Relaxed structures: Fm-3m Li2O(111) on Imma NiFe2O4(011) [spinel (111)]

6 cells of Li2O(111) on 2 of NiFe2O4(011), with [1-21] along [1-11]; the film is strained by +4.9% and +4.5% in the plane and −2.0% along its normal. The learned potential PET-MAD placed the film on the substrate, for up to three pairs of terminations. DFT then relaxed up to 6 Å on each side of the interface, with the rest of the substrate held and the rest of the film rigid, and the same atoms of each slab alone.

The interface (40 Fe, 84 Li, 20 Ni and 122 O atoms), relaxed in r2SCAN+rVV10:
266
Lattice="2.9043 5.0731 0 -8.787 5.0731 0 0 0 56" pbc="T T F"
O -6.124 6.564 6.966
O -0.281 6.559 6.967
O 0.037 3.341 7.053
O -2.899 8.421 7.061
Ni -1.579 2.432 7.957
Fe 1.387 2.426 8.028
Fe -5.952 4.99 7.984
Fe -0.11 4.982 7.971
Ni -4.517 7.51 7.955
Fe -1.552 7.5 8.037
O -1.509 4.183 9.043
O -4.453 9.255 9.046
O -0.052 1.657 9.076
O -4.475 4.18 9.093
O 1.37 4.179 9.084
O -2.995 6.73 9.076
O -5.949 6.739 9.324
O -0.105 6.753 9.325
Fe -2.968 5.035 9.796
Fe 2.875 5.034 9.795
Ni -0.109 3.323 10.365
Ni -3.051 8.395 10.367
Fe -6.005 6.69 11.139
Fe -0.159 6.692 11.139
O -1.494 2.522 11.698
O 1.236 2.49 11.67
O -6.013 4.911 11.664
O -0.166 4.913 11.663
O -2.99 5.038 11.681
O 2.854 5.038 11.68
O -4.437 7.595 11.698
O -1.706 7.563 11.672
Fe -0.096 1.639 12.801
Ni -4.49 4.175 12.801
Fe -1.567 4.175 12.801
Ni 1.356 4.175 12.801
Fe -3.038 6.712 12.801
Fe -4.508 9.249 12.801
O -0.122 3.319 13.921
O -7.465 5.839 13.943
O -1.62 5.839 13.943
O -3.063 8.392 13.921
O -2.999 3.412 13.956
O -4.412 5.848 13.956
O 1.433 5.848 13.956
O -5.941 8.485 13.956
Fe -5.937 6.726 14.582
Fe -0.091 6.726 14.582
Ni -3.018 5.028 15.191
Ni 2.827 5.028 15.191
Fe -0.1 3.331 15.799
Fe -3.042 8.404 15.799
O -0.096 1.572 16.425
O -4.417 4.217 16.438
O -1.625 4.209 16.425
O 1.428 4.217 16.438
O -3.038 6.645 16.425
O -4.566 9.282 16.425
O -5.915 6.738 16.46
O -0.07 6.738 16.46
Fe -2.999 3.345 17.58
Ni -7.393 5.881 17.58
Fe -4.47 5.881 17.58
Ni -1.547 5.881 17.58
Fe 1.375 5.881 17.58
Fe -5.941 8.418 17.58
O -1.582 2.472 18.721
O -3.025 5.025 18.699
O 2.821 5.025 18.699
O -5.903 5.118 18.735
O -0.057 5.118 18.735
O -4.523 7.545 18.721
O -7.315 7.554 18.735
O -1.47 7.554 18.735
Fe -0.053 3.358 19.36
Fe -2.995 8.432 19.36
Ni -5.922 6.734 19.969
Ni -0.076 6.734 19.969
Fe -3.003 5.037 20.578
Fe 2.842 5.037 20.578
O -2.999 3.278 21.203
O -0.032 3.371 21.239
O -7.321 5.923 21.216
O -4.528 5.915 21.203
O -1.475 5.923 21.216
O 1.317 5.915 21.203
O -5.941 8.351 21.203
O -2.973 8.444 21.239
Ni -1.509 2.514 22.358
Fe 1.414 2.514 22.358
Fe -5.903 5.051 22.358
Fe -0.057 5.051 22.358
Ni -4.451 7.587 22.358
Fe -1.528 7.587 22.358
O -0.019 1.75 23.513
O -4.485 4.178 23.5
O -1.432 4.187 23.513
O 1.361 4.178 23.5
O -5.928 6.731 23.477
O -0.083 6.731 23.477
O -2.96 6.823 23.513
O -4.373 9.26 23.513
Fe -2.956 5.064 24.138
Fe 2.889 5.064 24.138
Ni -0.038 3.367 24.747
Ni -2.979 8.44 24.747
Fe -5.847 6.703 25.341
Fe -0.064 6.701 25.374
O 1.419 2.573 25.901
O -5.918 4.967 25.95
O -4.37 7.643 25.95
O -4.448 2.583 25.974
O -0.053 4.935 26.03
O -2.921 5.066 26.012
O 2.843 5.084 26.036
O -1.444 2.489 26.074
Fe 0.163 1.704 27.027
Ni 1.411 4.145 27.143
Ni -4.423 4.321 27.148
Fe -2.924 6.785 27.09
Fe -1.54 4.157 27.206
Fe -4.47 9.23 27.169
O -0.069 3.259 28.242
O -5.856 3.408 28.185
O -7.383 5.834 28.174
O -1.496 5.845 28.178
O -4.357 6.097 28.206
O -5.995 8.574 28.322
O -2.998 3.592 28.493
Fe -0.375 6.949 29.201
Fe -5.781 6.861 29.357
Ni -3.067 5.423 29.563
Ni -8.377 4.973 29.697
O -1.576 1.229 29.782
Fe -0.21 2.672 30.066
Fe -5.745 3.536 30.108
O -4.872 5.153 30.44
O -1.901 6.964 30.407
O -4.679 8.403 30.418
O -7.478 6.684 30.466
O -0.59 3.896 31.327
Li 0.411 5.519 31.438
Li -2.21 3.446 32.15
Li -7.242 6.201 32.205
Li -4.687 5.142 32.314
Li -1.964 6.765 32.265
Li -4.67 8.323 32.292
O -2.832 1.637 32.951
O -8.448 4.926 33.104
O -2.862 5.008 33.086
O -2.801 8.348 33.075
O -5.664 6.659 33.159
Li -0.998 1.143 33.45
Li -0.992 5.152 33.536
Li -3.854 3.33 33.661
Li -3.781 6.673 33.712
Li -6.374 8.365 33.667
Li -6.584 4.872 33.755
Li -2.766 1.643 34.888
Li -8.54 5.019 34.981
Li -2.813 4.955 34.966
Li -5.698 6.615 35.012
Li -2.785 8.301 35.011
Li 0.136 3.238 35.167
O -0.805 4.922 35.545
O -0.813 1.592 35.557
O -3.748 3.254 35.631
O -6.731 8.351 35.598
O -6.658 4.947 35.676
O -3.748 6.649 35.663
Li -1.849 3.265 36.244
Li 1.135 4.996 36.215
Li -4.724 4.949 36.273
Li -7.614 6.627 36.269
Li -1.802 6.641 36.25
Li -4.724 8.339 36.263
Li -0.814 1.574 37.55
Li -3.743 3.265 37.55
Li -6.672 4.957 37.55
Li -0.826 4.956 37.55
Li -3.755 6.648 37.55
Li -6.684 8.339 37.55
O -1.794 3.265 38.196
O -4.723 4.956 38.196
O 1.122 4.956 38.196
O -7.652 6.648 38.196
O -1.807 6.648 38.196
O -4.736 8.339 38.196
Li 0.154 3.265 38.842
Li -2.775 4.957 38.842
Li -5.704 6.648 38.842
Li 0.142 6.648 38.842
Li -2.787 8.339 38.842
Li -5.716 10.03 38.842
Li -1.794 3.265 40.133
Li -4.723 4.956 40.133
Li 1.122 4.956 40.133
Li -7.652 6.648 40.133
Li -1.807 6.648 40.133
Li -4.736 8.339 40.133
O 0.154 3.265 40.779
O -2.775 4.957 40.779
O -5.704 6.648 40.779
O 0.142 6.648 40.779
O -2.787 8.339 40.779
O -5.716 10.03 40.779
Li -0.814 1.574 41.425
Li -3.743 3.265 41.425
Li -6.672 4.957 41.425
Li -0.826 4.956 41.425
Li -3.755 6.648 41.425
Li -6.684 8.339 41.425
Li 0.154 3.265 42.716
Li -2.775 4.957 42.716
Li -5.704 6.648 42.716
Li 0.142 6.648 42.716
Li -2.787 8.339 42.716
Li -5.716 10.03 42.716
O -0.814 1.574 43.362
O -3.743 3.265 43.362
O -6.672 4.957 43.362
O -0.826 4.956 43.362
O -3.755 6.648 43.362
O -6.684 8.339 43.362
Li -1.794 3.265 44.008
Li -4.723 4.956 44.008
Li 1.122 4.956 44.008
Li -7.652 6.648 44.008
Li -1.807 6.648 44.008
Li -4.736 8.339 44.008
Li -0.815 1.578 45.289
Li -3.744 3.269 45.289
Li -6.673 4.96 45.289
Li -0.828 4.96 45.289
Li -3.757 6.651 45.289
Li -6.686 8.342 45.289
O -1.8 3.267 45.926
O -4.729 4.958 45.926
O 1.117 4.958 45.926
O -7.658 6.649 45.926
O -1.812 6.649 45.926
O -4.741 8.34 45.926
Li 0.153 3.272 46.565
Li -2.776 4.963 46.565
Li -5.705 6.654 46.565
Li 0.141 6.654 46.565
Li -2.788 8.345 46.565
Li -5.717 10.037 46.565
Li -1.799 3.269 47.85
Li -4.728 4.96 47.85
Li 1.118 4.96 47.85
Li -7.657 6.651 47.85
Li -1.811 6.651 47.85
Li -4.74 8.342 47.85
O 0.153 3.274 48.495
O -2.776 4.965 48.495
O -5.705 6.656 48.495
O 0.14 6.656 48.495
O -2.789 8.347 48.495
O -5.718 10.038 48.495
Li -0.817 1.585 49.089
Li -3.746 3.276 49.089
Li -6.675 4.968 49.089
Li -0.829 4.968 49.089
Li -3.758 6.659 49.089
Li -6.687 8.35 49.089

The strained slab of Fm-3m Li2O(111) alone (84 Li and 42 O atoms), relaxed in r2SCAN+rVV10:
126
Lattice="2.9043 5.0731 0 -8.787 5.0731 0 0 0 30.24" pbc="T T F"
Li -1.792 3.255 6.79
Li -4.721 4.946 6.79
Li 1.125 4.945 6.79
Li -7.65 6.637 6.79
Li -1.804 6.637 6.79
Li -4.733 8.328 6.79
O 0.155 3.257 7.379
O -2.774 4.948 7.379
O -5.703 6.639 7.379
O 0.143 6.639 7.379
O -2.786 8.331 7.379
O -5.715 10.021 7.379
Li -0.814 1.567 8.028
Li -3.743 3.259 8.028
Li -6.672 4.949 8.028
Li -0.826 4.949 8.028
Li -3.755 6.641 8.028
Li -6.684 8.332 8.028
Li 0.154 3.259 9.321
Li -2.775 4.95 9.321
Li -5.704 6.641 9.321
Li 0.142 6.641 9.321
Li -2.787 8.332 9.321
Li -5.716 10.023 9.321
O -0.815 1.57 9.961
O -3.744 3.261 9.961
O -6.673 4.952 9.961
O -0.827 4.952 9.961
O -3.756 6.643 9.961
O -6.685 8.334 9.961
Li -1.796 3.262 10.603
Li -4.725 4.953 10.603
Li 1.12 4.953 10.603
Li -7.654 6.644 10.603
Li -1.809 6.644 10.603
Li -4.738 8.335 10.603
Li -0.816 1.572 11.89
Li -3.745 3.263 11.89
Li -6.674 4.954 11.89
Li -0.829 4.954 11.89
Li -3.758 6.645 11.89
Li -6.687 8.336 11.89
O -1.797 3.263 12.536
O -4.726 4.954 12.536
O 1.12 4.954 12.536
O -7.655 6.645 12.536
O -1.809 6.645 12.536
O -4.738 8.336 12.536
Li 0.152 3.263 13.182
Li -2.777 4.954 13.182
Li -5.706 6.645 13.182
Li 0.14 6.645 13.182
Li -2.789 8.336 13.182
Li -5.718 10.027 13.182
Li -1.797 3.263 14.474
Li -4.726 4.954 14.474
Li 1.12 4.954 14.474
Li -7.655 6.645 14.474
Li -1.809 6.645 14.474
Li -4.738 8.336 14.474
O 0.152 3.263 15.119
O -2.777 4.954 15.119
O -5.706 6.645 15.119
O 0.14 6.645 15.119
O -2.789 8.336 15.119
O -5.718 10.027 15.119
Li -0.816 1.572 15.765
Li -3.745 3.263 15.765
Li -6.674 4.954 15.765
Li -0.829 4.954 15.765
Li -3.758 6.645 15.765
Li -6.687 8.336 15.765
Li 0.152 3.263 17.057
Li -2.777 4.954 17.057
Li -5.706 6.645 17.057
Li 0.14 6.645 17.057
Li -2.789 8.336 17.057
Li -5.718 10.027 17.057
O -0.816 1.572 17.702
O -3.745 3.263 17.702
O -6.674 4.954 17.702
O -0.829 4.954 17.702
O -3.758 6.645 17.702
O -6.687 8.336 17.702
Li -1.797 3.263 18.348
Li -4.726 4.954 18.348
Li 1.12 4.954 18.348
Li -7.655 6.645 18.348
Li -1.809 6.645 18.348
Li -4.738 8.336 18.348
Li -0.817 1.575 19.629
Li -3.746 3.267 19.629
Li -6.675 4.957 19.629
Li -0.83 4.957 19.629
Li -3.759 6.649 19.629
Li -6.688 8.34 19.629
O -1.802 3.265 20.267
O -4.731 4.956 20.267
O 1.114 4.956 20.267
O -7.66 6.647 20.267
O -1.815 6.647 20.267
O -4.743 8.338 20.267
Li 0.151 3.27 20.905
Li -2.778 4.961 20.905
Li -5.707 6.652 20.905
Li 0.139 6.652 20.905
Li -2.79 8.343 20.905
Li -5.719 10.034 20.905
Li -1.801 3.267 22.191
Li -4.73 4.958 22.191
Li 1.115 4.958 22.191
Li -7.659 6.649 22.191
Li -1.814 6.649 22.191
Li -4.743 8.34 22.191
O 0.15 3.272 22.835
O -2.779 4.963 22.835
O -5.708 6.654 22.835
O 0.138 6.654 22.835
O -2.791 8.345 22.835
O -5.72 10.036 22.835
Li -0.819 1.583 23.429
Li -3.748 3.274 23.429
Li -6.677 4.965 23.429
Li -0.832 4.965 23.429
Li -3.761 6.656 23.429
Li -6.69 8.347 23.429

The interface (40 Fe, 84 Li, 20 Ni and 122 O atoms), relaxed in r2SCAN+rVV10:
266
Lattice="2.9043 5.0731 0 -8.787 5.0731 0 0 0 56" pbc="T T F"
O -6.153 6.614 7.234
O -0.307 6.614 7.234
O -5.839 3.408 7.328
O 0.007 3.41 7.33
Ni -1.595 2.472 8.222
Ni -4.537 7.545 8.222
Fe 1.358 2.474 8.271
Fe -5.976 5.041 8.283
Fe -0.131 5.042 8.284
Fe -1.584 7.547 8.27
O -0.058 1.674 9.325
O -1.522 4.194 9.332
O -2.999 6.746 9.325
O -4.463 9.268 9.333
O -4.476 4.183 9.361
O 1.37 4.183 9.361
O -5.938 6.714 9.591
O -0.091 6.715 9.591
Fe -2.98 5.055 10.066
Fe 2.866 5.055 10.066
Ni -0.111 3.325 10.635
Ni -3.052 8.397 10.635
Fe -6.002 6.686 11.407
Fe -0.157 6.686 11.407
O 1.239 2.488 11.936
O -6.012 4.909 11.936
O -0.166 4.91 11.938
O -1.703 7.561 11.936
O -1.496 2.522 11.967
O -2.995 5.045 11.951
O 2.851 5.044 11.95
O -4.437 7.595 11.967
Fe -0.096 1.639 13.07
Ni -4.49 4.175 13.07
Fe -1.567 4.175 13.07
Ni 1.356 4.175 13.07
Fe -3.038 6.712 13.07
Fe -4.508 9.249 13.07
O -0.122 3.319 14.189
O -2.999 3.412 14.225
O -7.465 5.839 14.212
O -4.412 5.848 14.225
O -1.62 5.839 14.212
O 1.433 5.848 14.225
O -3.063 8.392 14.189
O -5.941 8.485 14.225
Fe -5.937 6.726 14.851
Fe -0.091 6.726 14.851
Ni -3.018 5.028 15.459
Ni 2.827 5.028 15.459
Fe -0.1 3.331 16.068
Fe -3.042 8.404 16.068
O -0.096 1.572 16.694
O -4.417 4.217 16.707
O -1.625 4.209 16.694
O 1.428 4.217 16.707
O -3.038 6.645 16.694
O -5.915 6.738 16.729
O -0.07 6.738 16.729
O -4.566 9.282 16.694
Fe -2.999 3.345 17.849
Ni -7.393 5.881 17.849
Fe -4.47 5.881 17.849
Ni -1.547 5.881 17.849
Fe 1.375 5.881 17.849
Fe -5.941 8.418 17.849
O -1.582 2.472 18.99
O -3.025 5.025 18.968
O 2.821 5.025 18.968
O -5.903 5.118 19.003
O -0.057 5.118 19.003
O -4.523 7.545 18.99
O -7.315 7.554 19.003
O -1.47 7.554 19.003
Fe -0.053 3.358 19.629
Fe -2.995 8.432 19.629
Ni -5.922 6.734 20.238
Ni -0.076 6.734 20.238
Fe -3.003 5.037 20.846
Fe 2.842 5.037 20.846
O -2.999 3.278 21.472
O -0.032 3.371 21.508
O -7.321 5.923 21.485
O -4.528 5.915 21.472
O -1.475 5.923 21.485
O 1.317 5.915 21.472
O -5.941 8.351 21.472
O -2.973 8.444 21.508
Ni -1.509 2.514 22.627
Fe 1.414 2.514 22.627
Fe -5.903 5.051 22.627
Fe -0.057 5.051 22.627
Ni -4.451 7.587 22.627
Fe -1.528 7.587 22.627
O -5.928 6.731 23.746
O -0.083 6.731 23.746
O -0.019 1.75 23.782
O -4.485 4.178 23.768
O -1.432 4.187 23.782
O 1.361 4.178 23.768
O -2.96 6.823 23.782
O -4.373 9.26 23.782
Fe -2.956 5.064 24.407
Fe 2.889 5.064 24.407
Ni -0.038 3.367 25.016
Ni -2.979 8.44 25.016
Fe -3.022 1.771 25.616
Fe -5.957 6.842 25.618
O -5.872 5.046 26.141
O -0.026 5.049 26.134
O -1.483 2.585 26.268
O 1.32 2.599 26.31
O -2.993 5.048 26.299
O 2.859 5.046 26.3
O -4.423 7.66 26.279
O -1.625 7.672 26.317
Fe -1.404 4.318 27.237
Fe -7.24 4.314 27.26
Ni -4.515 4.316 27.409
Ni 1.332 4.318 27.398
Fe -0.143 1.65 27.524
Fe -3.08 6.736 27.544
O -0.117 3.409 28.41
O -7.439 5.794 28.416
O -1.595 5.78 28.413
O -3.056 8.486 28.439
O -4.447 5.904 28.606
O 1.391 5.909 28.599
Fe -0.188 6.547 29.512
Fe -6.02 6.554 29.503
O -2.353 3.157 30.116
O -5.286 8.239 30.116
Fe -0.394 3.244 30.36
Ni -8.235 5.169 30.385
Ni -2.404 5.155 30.384
Fe -3.33 8.321 30.443
O 0.883 1.987 30.502
O -2.062 7.043 30.493
O -6.234 5.105 30.687
O -0.397 5.085 30.688
Li -2.542 3.168 32.007
Li -5.588 8.241 31.971
Li -5.122 5.209 32.122
Li 0.71 5.182 32.127
Li 0.792 1.702 32.286
Li -2.114 6.75 32.279
O -3.163 5.013 32.508
O 2.676 5.016 32.507
O -3.234 8.353 32.703
O -0.303 3.282 32.757
O -6.146 6.761 32.957
O -0.287 6.758 32.957
Li -7.092 4.954 33.241
Li -1.233 4.949 33.274
Li -1.334 1.78 33.424
Li -4.198 3.34 33.431
Li -4.286 6.878 33.408
Li 1.618 3.333 33.464
Li -3.199 5.08 34.634
Li 2.653 5.07 34.642
Li -0.325 3.362 34.725
Li -3.254 8.443 34.707
Li -6.187 6.683 34.763
Li -0.341 6.689 34.764
O -1.244 1.647 35.345
O -4.223 3.394 35.336
O 1.625 3.39 35.349
O -7.157 5.013 35.314
O -1.317 5.02 35.321
O -4.184 6.728 35.334
Li 0.646 1.661 35.983
Li -2.278 3.375 35.967
Li -5.155 5.034 35.974
Li 0.692 5.036 35.976
Li -2.297 6.735 35.98
Li -5.213 8.442 35.966
Li -1.281 1.665 37.267
Li -4.21 3.356 37.267
Li 1.635 3.356 37.267
Li -7.139 5.047 37.267
Li -1.294 5.047 37.267
Li -4.223 6.738 37.267
O 0.667 1.665 37.913
O -2.262 3.356 37.913
O -5.191 5.047 37.913
O 0.655 5.047 37.913
O -2.274 6.738 37.913
O -5.203 8.429 37.913
Li -0.313 3.356 38.558
Li -3.242 5.047 38.558
Li 2.603 5.047 38.558
Li -6.171 6.738 38.558
Li -0.326 6.738 38.558
Li -3.255 8.429 38.558
Li 0.667 1.665 39.85
Li -2.262 3.356 39.85
Li -5.191 5.047 39.85
Li 0.655 5.047 39.85
Li -2.274 6.738 39.85
Li -5.203 8.429 39.85
O -0.313 3.356 40.496
O -3.242 5.047 40.496
O 2.603 5.047 40.496
O -6.171 6.738 40.496
O -0.326 6.738 40.496
O -3.255 8.429 40.496
Li -1.281 1.665 41.141
Li -4.21 3.356 41.141
Li 1.635 3.356 41.141
Li -7.139 5.047 41.141
Li -1.294 5.047 41.141
Li -4.223 6.738 41.141
Li -0.313 3.356 42.433
Li -3.242 5.047 42.433
Li 2.603 5.047 42.433
Li -6.171 6.738 42.433
Li -0.326 6.738 42.433
Li -3.255 8.429 42.433
O -1.281 1.665 43.079
O -4.21 3.356 43.079
O 1.635 3.356 43.079
O -7.139 5.047 43.079
O -1.294 5.047 43.079
O -4.223 6.738 43.079
Li 0.667 1.665 43.724
Li -2.262 3.356 43.724
Li -5.191 5.047 43.724
Li 0.655 5.047 43.724
Li -2.274 6.738 43.724
Li -5.203 8.429 43.724
Li -1.283 1.668 45.005
Li -4.212 3.359 45.005
Li 1.634 3.359 45.005
Li -7.141 5.05 45.005
Li -1.295 5.05 45.005
Li -4.224 6.741 45.005
O 0.662 1.666 45.643
O -2.267 3.357 45.643
O -5.196 5.049 45.643
O 0.649 5.049 45.643
O -2.28 6.74 45.643
O -5.209 8.431 45.643
Li -0.314 3.363 46.282
Li -3.243 5.054 46.282
Li 2.603 5.054 46.282
Li -6.172 6.745 46.282
Li -0.326 6.745 46.282
Li -3.255 8.436 46.282
Li 0.663 1.668 47.567
Li -2.266 3.359 47.567
Li -5.195 5.05 47.567
Li 0.65 5.05 47.567
Li -2.279 6.741 47.567
Li -5.208 8.432 47.567
O -0.315 3.364 48.211
O -3.244 5.055 48.211
O 2.602 5.055 48.211
O -6.173 6.746 48.211
O -0.327 6.746 48.211
O -3.256 8.437 48.211
Li -1.284 1.676 48.806
Li -4.213 3.367 48.806
Li 1.632 3.367 48.806
Li -7.142 5.058 48.806
Li -1.297 5.058 48.806
Li -4.226 6.749 48.806

The interface (40 Fe, 84 Li, 20 Ni and 122 O atoms), relaxed in r2SCAN+rVV10:
266
Lattice="2.9043 5.0731 0 -8.787 5.0731 0 0 0 56" pbc="T T F"
O 0.327 1.627 7.008
O -7.196 4.553 7.001
O -1.354 4.551 7.003
O -2.608 6.704 7.006
Fe -0.477 3.111 7.505
Fe -3.413 8.188 7.502
Ni -6.461 6.42 7.682
Ni -0.616 6.42 7.683
Fe -2.952 5.067 8.258
Fe 2.894 5.069 8.257
O -3.144 3.193 8.785
O -4.674 5.828 8.791
O 1.171 5.829 8.792
O -6.085 8.267 8.782
O -0.089 3.336 9.286
O -7.412 5.868 9.315
O -1.568 5.867 9.315
O -3.029 8.409 9.285
Ni -1.615 2.454 10.189
Fe 1.36 2.487 10.245
Fe -5.948 5.017 10.243
Fe -0.102 5.017 10.244
Ni -4.556 7.526 10.187
Fe -1.581 7.56 10.246
O -4.506 4.164 11.32
O 1.34 4.163 11.32
O -5.977 6.703 11.325
O -0.131 6.702 11.325
O -0.089 1.722 11.384
O -1.491 4.141 11.382
O -3.032 6.794 11.384
O -4.432 9.213 11.381
Fe -2.964 5.059 11.979
Fe 2.882 5.059 11.979
Ni -0.115 3.322 12.609
Ni -3.057 8.396 12.609
Fe -5.984 6.698 13.218
Fe -0.138 6.698 13.218
O 1.278 2.503 13.843
O -5.98 4.939 13.843
O -0.134 4.939 13.843
O -1.663 7.576 13.843
O -1.514 2.511 13.856
O -3.012 5.032 13.879
O 2.834 5.032 13.879
O -4.455 7.585 13.856
Fe -0.096 1.639 14.998
Ni -4.49 4.175 14.998
Fe -1.567 4.175 14.998
Ni 1.356 4.175 14.998
Fe -3.038 6.712 14.998
Fe -4.508 9.249 14.998
O -0.122 3.319 16.117
O -7.465 5.839 16.14
O -1.62 5.839 16.14
O -3.063 8.392 16.117
O -2.999 3.412 16.153
O -4.412 5.848 16.153
O 1.433 5.848 16.153
O -5.941 8.485 16.153
Fe -5.937 6.726 16.778
Fe -0.091 6.726 16.778
Ni -3.018 5.028 17.387
Ni 2.827 5.028 17.387
Fe -0.1 3.331 17.996
Fe -3.042 8.404 17.996
O -0.096 1.572 18.621
O -4.417 4.217 18.634
O -1.625 4.209 18.621
O 1.428 4.217 18.634
O -3.038 6.645 18.621
O -4.566 9.282 18.621
O -5.915 6.738 18.657
O -0.07 6.738 18.657
Fe -2.999 3.345 19.776
Ni -7.393 5.881 19.776
Fe -4.47 5.881 19.776
Ni -1.547 5.881 19.776
Fe 1.375 5.881 19.776
Fe -5.941 8.418 19.776
O -1.582 2.472 20.918
O -3.025 5.025 20.895
O 2.821 5.025 20.895
O -5.903 5.118 20.931
O -0.057 5.118 20.931
O -4.523 7.545 20.918
O -7.315 7.554 20.931
O -1.47 7.554 20.931
Fe -0.053 3.358 21.557
Fe -2.995 8.432 21.557
Ni -5.922 6.734 22.165
Ni -0.076 6.734 22.165
Fe -3.003 5.037 22.774
Fe 2.842 5.037 22.774
O -2.999 3.278 23.4
O -0.032 3.371 23.435
O -7.321 5.923 23.413
O -4.528 5.915 23.4
O -1.475 5.923 23.413
O 1.317 5.915 23.4
O -5.941 8.351 23.4
O -2.973 8.444 23.435
Ni -1.509 2.514 24.555
Fe 1.414 2.514 24.555
Fe -5.903 5.051 24.555
Fe -0.057 5.051 24.555
Ni -4.451 7.587 24.555
Fe -1.528 7.587 24.555
O -0.027 1.776 25.72
O -4.521 4.157 25.715
O -1.415 4.17 25.718
O 1.325 4.157 25.715
O -5.932 6.73 25.69
O -0.087 6.73 25.69
O -2.969 6.849 25.72
O -4.356 9.243 25.718
Fe -2.968 5.059 26.246
Fe 2.878 5.059 26.246
Ni -0.073 3.352 26.998
Ni -3.014 8.425 26.998
Fe -5.949 6.73 27.551
Fe -0.104 6.73 27.551
O -2.952 5.061 28.066
O 2.893 5.062 28.067
O -1.53 2.518 28.309
O 1.344 2.52 28.265
O -5.92 5.003 28.257
O -0.075 5.004 28.257
O -4.471 7.591 28.309
O -1.597 7.593 28.265
Ni -4.352 4.255 29.303
Ni 1.493 4.255 29.303
Fe -0.054 1.687 29.372
Fe -1.506 4.233 29.365
Fe -2.996 6.76 29.373
Fe -4.447 9.306 29.364
O -0.074 3.366 30.327
O -3.015 8.439 30.327
O -8.722 5.134 30.419
O -2.877 5.134 30.42
Li -0.04 3.372 32.245
Li -2.98 8.446 32.245
Li -2.965 5.066 32.305
Li 2.882 5.067 32.305
Li -5.902 6.752 32.458
Li -0.057 6.752 32.458
O -1.04 1.682 33.012
O -3.926 3.348 33.011
O -6.853 5.086 33.021
O -1.008 5.086 33.02
O -3.982 6.755 33.012
O -6.867 8.421 33.011
Li 0.897 1.693 33.62
Li -1.964 3.401 33.618
Li -4.912 5.024 33.615
Li 0.934 5.023 33.614
Li -2.045 6.766 33.62
Li -4.905 8.474 33.618
Li -1.035 1.677 34.927
Li -3.93 3.36 34.927
Li 1.915 3.361 34.927
Li -6.865 5.081 34.931
Li -1.018 5.082 34.93
Li -3.976 6.75 34.928
O 0.93 1.684 35.579
O -1.995 3.376 35.58
O -4.923 5.062 35.579
O 0.923 5.062 35.578
O -2.012 6.758 35.579
O -4.936 8.45 35.58
Li -0.048 3.374 36.199
Li -2.977 5.066 36.202
Li 2.868 5.066 36.202
Li -5.907 6.759 36.211
Li -0.061 6.759 36.211
Li -2.989 8.447 36.2
Li 0.932 1.685 37.505
Li -1.997 3.376 37.505
Li -4.926 5.067 37.505
Li 0.919 5.067 37.505
Li -2.01 6.758 37.505
Li -4.939 8.449 37.505
O -0.049 3.376 38.151
O -2.978 5.067 38.151
O 2.868 5.067 38.151
O -5.907 6.758 38.151
O -0.061 6.758 38.151
O -2.99 8.449 38.151
Li -1.017 1.685 38.797
Li -3.946 3.376 38.797
Li 1.9 3.376 38.797
Li -6.875 5.067 38.797
Li -1.029 5.067 38.797
Li -3.958 6.758 38.797
Li -0.049 3.376 40.089
Li -2.978 5.067 40.089
Li 2.868 5.067 40.089
Li -5.907 6.758 40.089
Li -0.061 6.758 40.089
Li -2.99 8.449 40.089
O -1.017 1.685 40.734
O -3.946 3.376 40.734
O 1.9 3.376 40.734
O -6.875 5.067 40.734
O -1.029 5.067 40.734
O -3.958 6.758 40.734
Li 0.932 1.685 41.38
Li -1.997 3.376 41.38
Li -4.926 5.067 41.38
Li 0.919 5.067 41.38
Li -2.01 6.758 41.38
Li -4.939 8.449 41.38
Li -1.017 1.685 42.672
Li -3.946 3.376 42.672
Li 1.9 3.376 42.672
Li -6.875 5.067 42.672
Li -1.029 5.067 42.672
Li -3.958 6.758 42.672
O 0.932 1.685 43.317
O -1.997 3.376 43.317
O -4.926 5.067 43.317
O 0.919 5.067 43.317
O -2.01 6.758 43.317
O -4.939 8.449 43.317
Li -0.049 3.376 43.963
Li -2.978 5.067 43.963
Li 2.868 5.067 43.963
Li -5.907 6.758 43.963
Li -0.061 6.758 43.963
Li -2.99 8.449 43.963
Li 0.93 1.688 45.244
Li -1.999 3.379 45.244
Li -4.928 5.07 45.244
Li 0.918 5.07 45.244
Li -2.011 6.761 45.244
Li -4.94 8.452 45.244
O -0.054 3.378 45.882
O -2.983 5.069 45.882
O 2.862 5.069 45.882
O -5.912 6.76 45.882
O -0.067 6.76 45.882
O -2.996 8.451 45.882
Li -1.018 1.692 46.52
Li -3.947 3.383 46.52
Li 1.899 3.383 46.52
Li -6.876 5.074 46.52
Li -1.03 5.074 46.52
Li -3.959 6.765 46.52
Li -0.054 3.379 47.806
Li -2.982 5.071 47.806
Li 2.863 5.071 47.806
Li -5.911 6.762 47.806
Li -0.066 6.762 47.806
Li -2.995 8.453 47.806
O -1.018 1.693 48.45
O -3.947 3.385 48.45
O 1.898 3.384 48.45
O -6.876 5.076 48.45
O -1.031 5.076 48.45
O -3.96 6.767 48.45
Li 0.929 1.696 49.044
Li -2 3.387 49.044
Li -4.929 5.078 49.044
Li 0.916 5.078 49.044
Li -2.013 6.769 49.044
Li -4.942 8.46 49.044
